Relaxed crystal structures

LiHS (Pmc21), relaxed in PBE:
{"group": "Pmc2_1", "cell": {"a": 6.174, "b": 3.945, "c": 7.889}, "sites": [["Li", "4c", 0.25, -0.0011, 0], ["H", "2a", 0, 0.3736, 0.7519], ["H", "2b", 0.5, 0.4987, 0.6851], ["S", "2a", 0, 0.0303, 0.7512], ["S", "2b", 0.5, 0.5018, 0.5134]]}

Li2SrSiS4 (I-42m), relaxed in PBE:
{"group": "I-42m", "cell": {"a": 6.509, "c": 7.833}, "sites": [["Sr", "2a", 0, 0, 0], ["Si", "2b", 0, 0, 0.5], ["Li", "4d", 0, 0.5, 0.25], ["S", "8i", 0.1908, 0.1908, 0.3429]]}

Li2MgSiS4 (Pmn21), relaxed in PBE:
{"group": "Pmn2_1", "cell": {"a": 7.608, "b": 6.857, "c": 6.289}, "sites": [["Li", "4b", 0.2548, 0.3301, 0], ["Mg", "2a", 0, 0.856, -0.0032], ["Si", "2a", 0, 0.1728, 0.5018], ["S", "4b", 0.2287, 0.3255, 0.3884], ["S", "2a", 0, 0.8766, 0.3923], ["S", "2a", 0, 0.1832, 0.8427]]}

Li2BeS2 (Pna21), relaxed in PBE:
{"group": "Pna2_1", "cell": {"a": 6.287, "b": 7.657, "c": 6.149}, "sites": [["Li", "4a", 0.0806, 0.6552, -0.01], ["Li", "4a", 0.7158, 0.1253, 0.1595], ["Be", "4a", 0.0851, 0.1156, -0.0401], ["S", "4a", 0.0664, 0.0986, 0.3143], ["S", "4a", 0.0898, 0.6406, 0.3807]]}
